Relaxed structures: P4/nmm WO3(001) on Ia-3 Ho2O3(100)

4 cells of WO3(001) on 1 of Ho2O3(100), with [010] along [001]; the film is strained by −1.0% and −1.0% in the plane and +1.4% along its normal. The learned potential PET-MAD placed the film on the substrate, for up to three pairs of terminations. DFT then relaxed up to 6 Å on each side of the interface, with the rest of the substrate held and the rest of the film rigid, and the same atoms of each slab alone.

The interface (64 Ho, 240 O and 48 W atoms), relaxed in r2SCAN+rVV10:
352
Lattice="10.4998 0 0 0 10.4998 0 0 0 60.48" pbc="T T F"
O 8.845 6.673 6.735
O 3.603 9.084 6.735
Ho 4.662 7.722 7.9
Ho 9.909 8.031 7.901
Ho 8.025 5.358 8.173
Ho 2.775 10.396 8.172
O 6.487 6.925 8.921
O 1.237 8.829 8.916
O 4.114 1.453 9.045
O 9.361 3.801 9.042
O 3.587 6.316 9.106
O 8.838 9.434 9.109
O 1.332 1.176 9.444
O 6.581 4.077 9.446
O 9.347 6.61 9.498
O 4.095 9.141 9.497
Ho 2.735 2.486 10.391
Ho 7.984 2.767 10.391
Ho 5.275 5.522 10.407
Ho 0.026 10.231 10.406
Ho 5.154 0.298 10.531
Ho 10.405 4.952 10.529
Ho 2.553 7.793 10.466
Ho 7.806 7.957 10.468
O 9.376 1.296 11.529
O 4.125 3.955 11.531
O 1.107 6.496 11.566
O 6.358 9.255 11.566
O 6.526 1.61 11.767
O 1.275 3.642 11.769
O 6.844 6.392 11.848
O 1.592 9.36 11.846
O 3.657 1.135 11.864
O 8.909 4.117 11.864
O 3.962 6.815 11.973
O 9.213 8.938 11.976
Ho 7.878 0.021 12.767
Ho 2.629 5.23 12.767
Ho 4.944 2.639 13.106
Ho 10.195 2.611 13.106
Ho 5.569 7.843 13.124
Ho 0.319 7.907 13.123
Ho 2.625 0 13.485
Ho 7.875 5.25 13.485
O 1.265 1.594 14.285
O 6.515 3.656 14.285
O 9.235 6.844 14.285
O 3.985 8.906 14.285
O 8.906 1.14 14.41
O 3.656 4.11 14.41
O 1.594 6.39 14.41
O 6.844 9.36 14.41
O 4.11 1.265 14.738
O 9.36 3.985 14.738
O 6.39 6.515 14.738
O 1.14 9.235 14.738
Ho 0 0.34 15.77
Ho 2.625 2.625 15.77
Ho 7.875 2.625 15.77
Ho 5.25 4.91 15.77
Ho 0 5.59 15.77
Ho 2.625 7.875 15.77
Ho 7.875 7.875 15.77
Ho 5.25 10.159 15.77
O 6.39 1.265 16.801
O 1.14 3.985 16.801
O 4.11 6.515 16.801
O 9.36 9.235 16.801
O 1.594 1.14 17.13
O 6.844 4.11 17.13
O 8.906 6.39 17.13
O 3.656 9.36 17.13
O 9.235 1.594 17.254
O 3.985 3.656 17.254
O 1.265 6.844 17.254
O 6.515 8.906 17.254
Ho 7.875 0 18.054
Ho 2.625 5.25 18.054
Ho 0.34 2.625 18.394
Ho 5.59 2.625 18.394
Ho 4.91 7.875 18.394
Ho 10.159 7.875 18.394
Ho 2.625 0 18.735
Ho 7.875 5.25 18.735
O 3.985 1.594 19.535
O 9.235 3.656 19.535
O 6.515 6.844 19.535
O 1.265 8.906 19.535
O 6.844 1.14 19.659
O 1.594 4.11 19.659
O 3.656 6.39 19.659
O 8.906 9.36 19.659
O 1.14 1.265 19.988
O 6.39 3.985 19.988
O 9.36 6.515 19.988
O 4.11 9.235 19.988
Ho 5.25 0.34 21.019
Ho 2.625 2.625 21.019
Ho 7.875 2.625 21.019
Ho 0 4.91 21.019
Ho 5.25 5.59 21.019
Ho 2.625 7.875 21.019
Ho 7.875 7.875 21.019
Ho 0 10.159 21.019
O 9.36 1.265 22.051
O 4.11 3.985 22.051
O 1.14 6.515 22.051
O 6.39 9.235 22.051
O 3.656 1.14 22.379
O 8.906 4.11 22.379
O 6.844 6.39 22.379
O 1.594 9.36 22.379
O 6.515 1.594 22.504
O 1.265 3.656 22.504
O 3.985 6.844 22.504
O 9.235 8.906 22.504
Ho 7.885 0.032 23.288
Ho 2.632 5.22 23.285
Ho 4.923 2.635 23.632
Ho 10.177 2.617 23.63
Ho 0.312 7.872 23.674
Ho 5.559 7.884 23.664
Ho 7.914 5.307 24.004
Ho 2.655 10.452 24.006
O 1.293 1.533 24.701
O 6.551 3.723 24.684
O 8.903 1.177 24.855
O 3.645 4.076 24.85
O 1.583 6.346 24.925
O 6.825 9.41 24.919
O 9.266 6.859 25.048
O 4.011 8.899 25.033
O 4.168 1.232 25.199
O 9.44 4.029 25.193
O 6.404 6.575 25.201
O 1.153 9.185 25.216
Ho 10.495 0.319 26.236
Ho 2.665 2.531 26.224
Ho 7.937 2.732 26.209
Ho 5.241 4.947 26.208
Ho 0.132 5.527 26.323
Ho 2.52 7.711 26.334
Ho 7.756 8.043 26.329
Ho 5.367 10.231 26.305
O 3.913 6.33 27.182
O 9.131 9.444 27.167
O 6.5 1.384 27.275
O 1.249 3.88 27.32
O 6.864 4.186 27.507
O 1.605 1.086 27.554
O 9.321 1.772 27.61
O 4.069 3.506 27.58
O 6.504 9.092 27.747
O 1.278 6.67 27.756
Ho 7.909 0.161 28.481
Ho 2.696 5.101 28.507
Ho 0.518 2.357 28.822
Ho 5.77 2.91 28.755
O 5.085 0.526 29.549
O 10.44 4.795 29.626
O 9.929 0.193 29.671
O 4.78 4.958 29.677
O 7.548 2.145 29.984
O 2.358 3.179 29.976
W 5.037 0.109 31.243
O 6.493 9.365 31.25
W 10.348 5.261 31.305
O 8.649 6.405 31.343
O 6.064 6.838 31.348
O 0.827 6.882 31.281
O 3.791 8.983 31.299
W 10.322 0.073 31.381
O 0.78 1.629 31.377
W 5.113 5.254 31.383
O 3.368 6.359 31.386
O 1.241 9.396 31.379
O 6.538 4.173 31.486
O 9.069 8.979 31.508
O 3.393 1.084 31.565
O 9.148 3.731 31.647
W 7.763 2.553 31.825
W 2.514 2.699 31.802
W 2.416 7.878 31.797
W 7.654 7.884 31.819
O 5.984 1.5 31.856
O 4.003 3.738 31.938
O 1.251 4.331 31.909
O 8.746 1.006 31.978
O 4.997 5.434 33.473
O 10.1 5.418 33.473
O 2.371 7.904 33.521
O 7.546 7.867 33.541
O 4.908 10.378 33.459
O 10.351 10.443 33.484
O 2.236 2.579 33.585
O 7.527 2.713 33.61
W 4.94 0.033 35.192
W 10.208 0.042 35.23
W 4.951 5.285 35.228
W 10.184 5.283 35.206
O 3.524 1.247 35.486
O 8.774 1.247 35.486
O 0.898 1.445 35.49
O 6.148 1.445 35.49
O 3.718 3.878 35.491
O 8.968 3.878 35.491
O 1.092 4.065 35.489
O 6.342 4.065 35.489
O 3.524 6.497 35.486
O 8.774 6.497 35.486
O 0.898 6.695 35.49
O 6.148 6.695 35.49
O 3.718 9.128 35.491
O 8.968 9.128 35.491
O 1.092 9.315 35.489
O 6.342 9.315 35.489
W 2.317 2.658 35.782
W 7.567 2.658 35.782
W 2.317 7.908 35.782
W 7.567 7.908 35.782
O 4.937 0.034 37.427
O 10.187 0.034 37.427
O 4.937 5.284 37.427
O 10.187 5.284 37.427
O 2.312 2.657 37.526
O 7.562 2.657 37.526
O 2.312 7.907 37.526
O 7.562 7.907 37.526
W 4.942 0.035 39.171
W 10.192 0.035 39.171
W 4.942 5.285 39.171
W 10.192 5.285 39.171
O 3.524 1.247 39.462
O 8.774 1.247 39.462
O 0.898 1.445 39.466
O 6.148 1.445 39.466
O 3.718 3.878 39.466
O 8.968 3.878 39.466
O 1.092 4.065 39.464
O 6.342 4.065 39.464
O 3.524 6.497 39.462
O 8.774 6.497 39.462
O 0.898 6.695 39.466
O 6.148 6.695 39.466
O 3.718 9.128 39.466
O 8.968 9.128 39.466
O 1.092 9.315 39.464
O 6.342 9.315 39.464
W 2.317 2.658 39.758
W 7.567 2.658 39.758
W 2.317 7.908 39.758
W 7.567 7.908 39.758
O 4.937 0.034 41.402
O 10.187 0.034 41.402
O 4.937 5.284 41.402
O 10.187 5.284 41.402
O 2.312 2.657 41.502
O 7.562 2.657 41.502
O 2.312 7.907 41.502
O 7.562 7.907 41.502
W 4.942 0.035 43.146
W 10.192 0.035 43.146
W 4.942 5.285 43.146
W 10.192 5.285 43.146
O 3.524 1.247 43.438
O 8.774 1.247 43.438
O 0.898 1.445 43.442
O 6.148 1.445 43.442
O 3.718 3.878 43.442
O 8.968 3.878 43.442
O 1.092 4.065 43.44
O 6.342 4.065 43.44
O 3.524 6.497 43.438
O 8.774 6.497 43.438
O 0.898 6.695 43.442
O 6.148 6.695 43.442
O 3.718 9.128 43.442
O 8.968 9.128 43.442
O 1.092 9.315 43.44
O 6.342 9.315 43.44
W 2.317 2.658 43.733
W 7.567 2.658 43.733
W 2.317 7.908 43.733
W 7.567 7.908 43.733
O 4.937 0.034 45.378
O 10.187 0.034 45.378
O 4.937 5.284 45.378
O 10.187 5.284 45.378
O 2.312 2.657 45.477
O 7.562 2.657 45.477
O 2.312 7.907 45.477
O 7.562 7.907 45.477
W 4.942 0.035 47.122
W 10.192 0.035 47.122
W 4.942 5.285 47.122
W 10.192 5.285 47.122
O 3.524 1.247 47.413
O 8.774 1.247 47.413
O 0.898 1.445 47.417
O 6.148 1.445 47.417
O 3.718 3.878 47.418
O 8.968 3.878 47.418
O 1.092 4.065 47.416
O 6.342 4.065 47.416
O 3.524 6.497 47.413
O 8.774 6.497 47.413
O 0.898 6.695 47.417
O 6.148 6.695 47.417
O 3.718 9.128 47.418
O 8.968 9.128 47.418
O 1.092 9.315 47.416
O 6.342 9.315 47.416
W 2.317 2.658 47.709
W 7.567 2.658 47.709
W 2.317 7.908 47.709
W 7.567 7.908 47.709
O 4.936 0.031 49.421
O 10.186 0.031 49.421
O 4.936 5.28 49.421
O 10.186 5.28 49.421
O 2.312 2.661 49.453
O 7.562 2.661 49.453
O 2.312 7.911 49.453
O 7.562 7.911 49.453
W 4.942 0.035 51.133
W 10.192 0.035 51.133
W 4.942 5.285 51.133
W 10.192 5.285 51.133
O 3.518 1.196 51.569
O 8.768 1.196 51.569
O 0.848 1.45 51.561
O 6.098 1.45 51.561
O 3.766 3.871 51.575
O 9.016 3.871 51.575
O 1.095 4.115 51.569
O 6.345 4.115 51.569
O 3.518 6.446 51.569
O 8.768 6.446 51.569
O 0.848 6.7 51.561
O 6.098 6.7 51.561
O 3.766 9.121 51.575
O 9.016 9.121 51.575
O 1.095 9.365 51.569
O 6.345 9.365 51.569
W 2.319 2.658 51.868
W 7.569 2.658 51.868
W 2.319 7.908 51.868
W 7.569 7.908 51.868
O 2.308 2.658 53.551
O 7.558 2.658 53.551
O 2.308 7.908 53.551
O 7.558 7.908 53.551

The strained slab of P4/nmm WO3(001) alone (144 O and 48 W atoms), relaxed in r2SCAN+rVV10:
192
Lattice="10.4998 0 0 0 10.4998 0 0 0 38.4" pbc="T T F"
O 4.935 0.047 7.153
O 10.185 0.047 7.153
O 4.935 5.297 7.153
O 10.185 5.297 7.153
W 4.942 0.05 8.836
W 10.192 0.05 8.836
W 4.942 5.299 8.836
W 10.192 5.299 8.836
O 3.479 1.264 9.14
O 8.729 1.264 9.14
O 0.903 1.508 9.133
O 6.153 1.508 9.133
O 3.721 3.841 9.143
O 8.971 3.841 9.143
O 1.145 4.081 9.136
O 6.395 4.081 9.136
O 3.479 6.514 9.14
O 8.729 6.514 9.14
O 0.903 6.758 9.133
O 6.153 6.758 9.133
O 3.721 9.091 9.143
O 8.971 9.091 9.143
O 1.145 9.331 9.136
O 6.395 9.331 9.136
W 2.317 2.673 9.578
W 7.566 2.673 9.578
W 2.317 7.923 9.578
W 7.566 7.923 9.578
O 4.941 0.05 11.19
O 10.191 0.05 11.19
O 4.941 5.3 11.19
O 10.191 5.3 11.19
O 2.311 2.672 11.301
O 7.561 2.672 11.301
O 2.311 7.922 11.301
O 7.561 7.922 11.301
W 4.945 0.05 12.928
W 10.195 0.05 12.928
W 4.945 5.3 12.928
W 10.195 5.3 12.928
O 3.526 1.262 13.24
O 8.776 1.262 13.24
O 0.9 1.46 13.244
O 6.15 1.46 13.244
O 3.72 3.893 13.244
O 8.97 3.893 13.244
O 1.095 4.08 13.242
O 6.345 4.08 13.242
O 3.526 6.512 13.24
O 8.776 6.512 13.24
O 0.9 6.71 13.244
O 6.15 6.71 13.244
O 3.72 9.143 13.244
O 8.97 9.143 13.244
O 1.095 9.33 13.242
O 6.345 9.33 13.242
W 2.319 2.673 13.536
W 7.569 2.673 13.536
W 2.319 7.923 13.536
W 7.569 7.923 13.536
O 4.939 0.049 15.18
O 10.189 0.049 15.18
O 4.939 5.299 15.18
O 10.189 5.299 15.18
O 2.314 2.672 15.28
O 7.564 2.672 15.28
O 2.314 7.922 15.28
O 7.564 7.922 15.28
W 4.944 0.05 16.924
W 10.194 0.05 16.924
W 4.944 5.3 16.924
W 10.194 5.3 16.924
O 3.526 1.262 17.216
O 8.776 1.262 17.216
O 0.9 1.46 17.22
O 6.15 1.46 17.22
O 3.72 3.893 17.22
O 8.97 3.893 17.22
O 1.095 4.08 17.218
O 6.345 4.08 17.218
O 3.526 6.512 17.216
O 8.776 6.512 17.216
O 0.9 6.71 17.22
O 6.15 6.71 17.22
O 3.72 9.143 17.22
O 8.97 9.143 17.22
O 1.095 9.33 17.218
O 6.345 9.33 17.218
W 2.319 2.673 17.511
W 7.569 2.673 17.511
W 2.319 7.923 17.511
W 7.569 7.923 17.511
O 4.939 0.049 19.156
O 10.189 0.049 19.156
O 4.939 5.299 19.156
O 10.189 5.299 19.156
O 2.314 2.672 19.255
O 7.564 2.672 19.255
O 2.314 7.922 19.255
O 7.564 7.922 19.255
W 4.944 0.05 20.9
W 10.194 0.05 20.9
W 4.944 5.3 20.9
W 10.194 5.3 20.9
O 3.526 1.262 21.191
O 8.776 1.262 21.191
O 0.9 1.46 21.195
O 6.15 1.46 21.195
O 3.72 3.893 21.196
O 8.97 3.893 21.196
O 1.095 4.08 21.194
O 6.345 4.08 21.194
O 3.526 6.512 21.191
O 8.776 6.512 21.191
O 0.9 6.71 21.195
O 6.15 6.71 21.195
O 3.72 9.143 21.196
O 8.97 9.143 21.196
O 1.095 9.33 21.194
O 6.345 9.33 21.194
W 2.319 2.673 21.487
W 7.569 2.673 21.487
W 2.319 7.923 21.487
W 7.569 7.923 21.487
O 4.939 0.049 23.132
O 10.189 0.049 23.132
O 4.939 5.299 23.132
O 10.189 5.299 23.132
O 2.314 2.672 23.231
O 7.564 2.672 23.231
O 2.314 7.922 23.231
O 7.564 7.922 23.231
W 4.944 0.05 24.875
W 10.194 0.05 24.875
W 4.944 5.3 24.875
W 10.194 5.3 24.875
O 3.526 1.262 25.167
O 8.776 1.262 25.167
O 0.9 1.46 25.171
O 6.15 1.46 25.171
O 3.72 3.893 25.171
O 8.97 3.893 25.171
O 1.095 4.08 25.169
O 6.345 4.08 25.169
O 3.526 6.512 25.167
O 8.776 6.512 25.167
O 0.9 6.71 25.171
O 6.15 6.71 25.171
O 3.72 9.143 25.171
O 8.97 9.143 25.171
O 1.095 9.33 25.169
O 6.345 9.33 25.169
W 2.319 2.673 25.463
W 7.569 2.673 25.463
W 2.319 7.923 25.463
W 7.569 7.923 25.463
O 4.939 0.046 27.175
O 10.188 0.046 27.175
O 2.315 2.676 27.207
O 7.564 2.676 27.207
O 4.939 5.295 27.175
O 10.188 5.295 27.175
O 2.315 7.926 27.207
O 7.564 7.926 27.207
W 4.944 0.05 28.887
W 10.194 0.05 28.887
W 4.944 5.3 28.887
W 10.194 5.3 28.887
O 3.52 1.211 29.323
O 8.77 1.211 29.323
O 0.85 1.465 29.314
O 6.1 1.465 29.314
O 3.768 3.886 29.328
O 9.018 3.886 29.328
O 1.098 4.13 29.322
O 6.348 4.13 29.322
O 3.52 6.461 29.323
O 8.77 6.461 29.323
O 0.85 6.715 29.314
O 6.1 6.715 29.314
O 3.768 9.136 29.328
O 9.018 9.136 29.328
O 1.098 9.38 29.322
O 6.348 9.38 29.322
W 2.321 2.673 29.622
W 7.571 2.673 29.622
W 2.321 7.923 29.622
W 7.571 7.923 29.622
O 2.31 2.673 31.304
O 7.56 2.673 31.304
O 2.31 7.923 31.304
O 7.56 7.923 31.304

The interface (64 Ho, 240 O and 48 W atoms), relaxed in r2SCAN+rVV10:
352
Lattice="10.4998 0 0 0 10.4998 0 0 0 60.48" pbc="T T F"
O 3.677 9.161 6.599
Ho 0.557 2.862 7.824
Ho 4.654 7.754 7.785
Ho 2.779 10.313 8.112
Ho 7.86 5.265 8.338
O 9.245 3.52 8.578
O 6.533 6.981 8.626
O 3.991 1.462 8.935
O 1.083 1.261 9.006
O 1.555 4.096 9.02
O 3.67 6.383 9.038
O 1.288 8.959 9.004
O 4.166 9.145 9.389
O 6.629 4.068 9.495
O 9.12 6.418 9.526
O 7.635 0.222 9.65
Ho 5.385 0.322 10.285
Ho 7.992 2.403 10.288
Ho 2.751 2.59 10.338
Ho 7.696 7.997 10.332
Ho 0.023 10.147 10.325
Ho 0.01 4.958 10.447
Ho 5.2 5.531 10.391
Ho 2.555 7.813 10.37
O 4.124 3.954 11.429
O 9.545 1.265 11.492
O 1.098 6.508 11.487
O 6.269 9.219 11.557
O 8.922 4.049 11.713
O 6.831 6.456 11.692
O 9.211 8.884 11.7
O 3.699 1.117 11.758
O 6.561 1.648 11.833
O 1.302 3.641 11.845
O 1.528 9.398 11.77
O 3.953 6.789 11.896
Ho 7.875 0.004 12.63
Ho 2.616 5.223 12.72
Ho 4.937 2.592 13.021
Ho 10.196 2.64 13.039
Ho 0.303 7.9 13.025
Ho 5.541 7.85 13.053
Ho 2.625 0 13.391
Ho 7.875 5.25 13.391
O 1.265 1.594 14.191
O 6.515 3.656 14.191
O 9.235 6.844 14.191
O 3.985 8.906 14.191
O 8.906 1.14 14.316
O 3.656 4.11 14.316
O 1.594 6.39 14.316
O 6.844 9.36 14.316
O 4.11 1.265 14.644
O 9.36 3.985 14.644
O 6.39 6.515 14.644
O 1.14 9.235 14.644
Ho 0 0.34 15.676
Ho 2.625 2.625 15.676
Ho 7.875 2.625 15.676
Ho 5.25 4.91 15.676
Ho 0 5.59 15.676
Ho 2.625 7.875 15.676
Ho 7.875 7.875 15.676
Ho 5.25 10.159 15.676
O 6.39 1.265 16.707
O 1.14 3.985 16.707
O 4.11 6.515 16.707
O 9.36 9.235 16.707
O 1.594 1.14 17.036
O 6.844 4.11 17.036
O 8.906 6.39 17.036
O 3.656 9.36 17.036
O 9.235 1.594 17.16
O 3.985 3.656 17.16
O 1.265 6.844 17.16
O 6.515 8.906 17.16
Ho 7.875 0 17.96
Ho 2.625 5.25 17.96
Ho 0.34 2.625 18.301
Ho 5.59 2.625 18.301
Ho 4.91 7.875 18.301
Ho 10.159 7.875 18.301
Ho 2.625 0 18.641
Ho 7.875 5.25 18.641
O 3.985 1.594 19.441
O 9.235 3.656 19.441
O 6.515 6.844 19.441
O 1.265 8.906 19.441
O 6.844 1.14 19.566
O 1.594 4.11 19.566
O 3.656 6.39 19.566
O 8.906 9.36 19.566
O 1.14 1.265 19.894
O 6.39 3.985 19.894
O 9.36 6.515 19.894
O 4.11 9.235 19.894
Ho 5.25 0.34 20.925
Ho 2.625 2.625 20.925
Ho 7.875 2.625 20.925
Ho 0 4.91 20.925
Ho 5.25 5.59 20.925
Ho 2.625 7.875 20.925
Ho 7.875 7.875 20.925
Ho 0 10.159 20.925
O 9.36 1.265 21.957
O 4.11 3.985 21.957
O 1.14 6.515 21.957
O 6.39 9.235 21.957
O 3.656 1.14 22.286
O 8.906 4.11 22.286
O 6.844 6.39 22.286
O 1.594 9.36 22.286
O 6.515 1.594 22.41
O 1.265 3.656 22.41
O 3.985 6.844 22.41
O 9.235 8.906 22.41
Ho 7.883 0.013 23.214
Ho 2.628 5.227 23.25
Ho 4.938 2.626 23.532
Ho 10.168 2.606 23.547
Ho 0.296 7.848 23.525
Ho 5.575 7.88 23.57
Ho 7.881 5.257 23.878
Ho 2.637 10.48 23.937
O 1.282 1.579 24.663
O 6.553 3.667 24.668
O 9.221 6.824 24.709
O 8.935 1.133 24.792
O 3.676 4.039 24.802
O 6.808 9.394 24.817
O 1.567 6.42 24.876
O 3.979 8.882 24.904
O 1.056 9.184 25.047
O 4.244 1.231 25.059
O 9.388 3.994 25.124
O 6.385 6.526 25.132
Ho 5.274 4.898 26.124
Ho 0.08 0.314 26.224
Ho 2.698 2.478 26.182
Ho 7.968 2.658 26.191
Ho 10.459 5.526 26.204
Ho 2.481 7.879 26.187
Ho 7.833 7.855 26.23
Ho 5.334 10.179 26.211
O 2.23 0.364 26.942
O 1.401 4.089 27.009
O 3.84 6.338 26.981
O 6.403 1.334 27.293
O 9.437 9.183 27.307
O 9.259 1.507 27.52
O 6.811 4.084 27.506
O 8.967 6.474 27.545
O 4.035 3.452 27.64
O 6.62 9.051 27.6
O 1.289 6.954 27.917
Ho 2.692 5.168 28.242
Ho 7.924 0.115 28.387
Ho 5.767 2.838 28.713
Ho 10.028 7.72 28.747
O 10.102 4.755 29.605
O 4.879 10.281 29.726
O 4.539 4.884 29.757
O 9.469 9.804 29.934
O 7.307 1.637 30.062
W 10.003 4.679 31.301
O 8.774 6.324 31.388
W 4.816 9.947 31.4
O 0.979 0.6 31.45
O 5.721 3.187 31.472
W 4.693 4.822 31.497
O 5.888 8.349 31.462
O 0.548 8.409 31.457
O 3.179 8.761 31.514
O 0.564 3.161 31.575
O 3.11 3.551 31.614
O 8.411 3.67 31.59
O 0.974 5.883 31.574
W 9.934 10.102 31.614
O 3.516 0.932 31.71
O 6.209 5.801 31.68
O 3.487 6.217 31.784
W 7.287 2.182 31.857
O 6.17 0.486 31.974
O 8.922 1.033 31.966
W 2.124 2.074 32.027
W 2.021 7.429 32.034
O 8.389 8.858 32.019
W 7.388 7.359 32.071
O 4.667 4.626 33.624
O 9.927 4.711 33.599
O 4.591 9.797 33.63
O 10.08 9.858 33.646
O 2.007 2.043 33.742
O 7.259 2.187 33.659
O 7.273 7.158 33.779
O 1.959 7.466 33.75
W 9.915 4.65 35.349
W 4.68 4.64 35.391
W 4.668 9.891 35.368
W 9.934 9.895 35.422
O 0.822 0.618 35.666
O 6.072 0.618 35.666
O 3.447 0.805 35.668
O 8.697 0.805 35.668
O 0.628 3.238 35.667
O 5.878 3.238 35.667
O 3.253 3.436 35.663
O 8.503 3.436 35.663
O 0.822 5.868 35.666
O 6.072 5.868 35.666
O 3.447 6.055 35.668
O 8.697 6.055 35.668
O 0.628 8.488 35.667
O 5.878 8.488 35.667
O 3.253 8.685 35.663
O 8.503 8.685 35.663
W 2.047 2.025 35.959
W 7.297 2.025 35.959
W 2.047 7.275 35.959
W 7.297 7.275 35.959
O 4.667 4.649 37.604
O 9.917 4.649 37.604
O 4.667 9.899 37.604
O 9.917 9.899 37.604
O 2.042 2.025 37.703
O 7.291 2.025 37.703
O 2.042 7.275 37.703
O 7.291 7.275 37.703
W 4.672 4.648 39.348
W 9.921 4.648 39.348
W 4.672 9.898 39.348
W 9.921 9.898 39.348
O 0.822 0.618 39.641
O 6.072 0.618 39.641
O 3.447 0.805 39.644
O 8.697 0.805 39.644
O 0.628 3.238 39.643
O 5.878 3.238 39.643
O 3.253 3.436 39.639
O 8.503 3.436 39.639
O 0.822 5.868 39.641
O 6.072 5.868 39.641
O 3.447 6.055 39.644
O 8.697 6.055 39.644
O 0.628 8.488 39.643
O 5.878 8.488 39.643
O 3.253 8.685 39.639
O 8.503 8.685 39.639
W 2.047 2.025 39.935
W 7.297 2.025 39.935
W 2.047 7.275 39.935
W 7.297 7.275 39.935
O 4.667 4.649 41.58
O 9.917 4.649 41.58
O 4.667 9.899 41.58
O 9.917 9.899 41.58
O 2.042 2.025 41.679
O 7.291 2.025 41.679
O 2.042 7.275 41.679
O 7.291 7.275 41.679
W 4.672 4.648 43.323
W 9.921 4.648 43.323
W 4.672 9.898 43.323
W 9.921 9.898 43.323
O 0.822 0.618 43.617
O 6.072 0.618 43.617
O 3.447 0.805 43.619
O 8.697 0.805 43.619
O 0.628 3.238 43.619
O 5.878 3.238 43.619
O 3.253 3.436 43.615
O 8.503 3.436 43.615
O 0.822 5.868 43.617
O 6.072 5.868 43.617
O 3.447 6.055 43.619
O 8.697 6.055 43.619
O 0.628 8.488 43.619
O 5.878 8.488 43.619
O 3.253 8.685 43.615
O 8.503 8.685 43.615
W 2.047 2.025 43.911
W 7.297 2.025 43.911
W 2.047 7.275 43.911
W 7.297 7.275 43.911
O 4.667 4.649 45.555
O 9.917 4.649 45.555
O 4.667 9.899 45.555
O 9.917 9.899 45.555
O 2.042 2.025 45.654
O 7.291 2.025 45.654
O 2.042 7.275 45.654
O 7.291 7.275 45.654
W 4.672 4.648 47.299
W 9.921 4.648 47.299
W 4.672 9.898 47.299
W 9.921 9.898 47.299
O 0.822 0.618 47.593
O 6.072 0.618 47.593
O 3.447 0.805 47.595
O 8.697 0.805 47.595
O 0.628 3.238 47.594
O 5.878 3.238 47.594
O 3.253 3.436 47.59
O 8.503 3.436 47.59
O 0.822 5.868 47.593
O 6.072 5.868 47.593
O 3.447 6.055 47.595
O 8.697 6.055 47.595
O 0.628 8.488 47.594
O 5.878 8.488 47.594
O 3.253 8.685 47.59
O 8.503 8.685 47.59
W 2.047 2.025 47.886
W 7.297 2.025 47.886
W 2.047 7.275 47.886
W 7.297 7.275 47.886
O 2.042 2.022 49.63
O 7.292 2.022 49.63
O 4.666 4.652 49.599
O 9.916 4.652 49.599
O 2.042 7.272 49.63
O 7.292 7.272 49.63
O 4.666 9.902 49.599
O 9.916 9.902 49.599
W 4.672 4.647 51.31
W 9.922 4.647 51.31
W 4.672 9.897 51.31
W 9.922 9.897 51.31
O 0.825 0.568 51.746
O 6.075 0.568 51.746
O 0.578 3.233 51.738
O 5.828 3.233 51.738
O 3.248 3.487 51.746
O 8.498 3.487 51.746
O 0.825 5.817 51.746
O 6.075 5.817 51.746
O 0.578 8.483 51.738
O 5.828 8.483 51.738
O 3.248 8.737 51.746
O 8.498 8.737 51.746
O 3.495 0.811 51.752
O 8.745 0.811 51.752
O 3.495 6.061 51.752
O 8.745 6.061 51.752
W 2.049 2.025 52.045
W 7.299 2.025 52.045
W 2.049 7.275 52.045
W 7.299 7.275 52.045
O 2.038 2.024 53.728
O 7.288 2.024 53.728
O 2.038 7.274 53.728
O 7.288 7.274 53.728
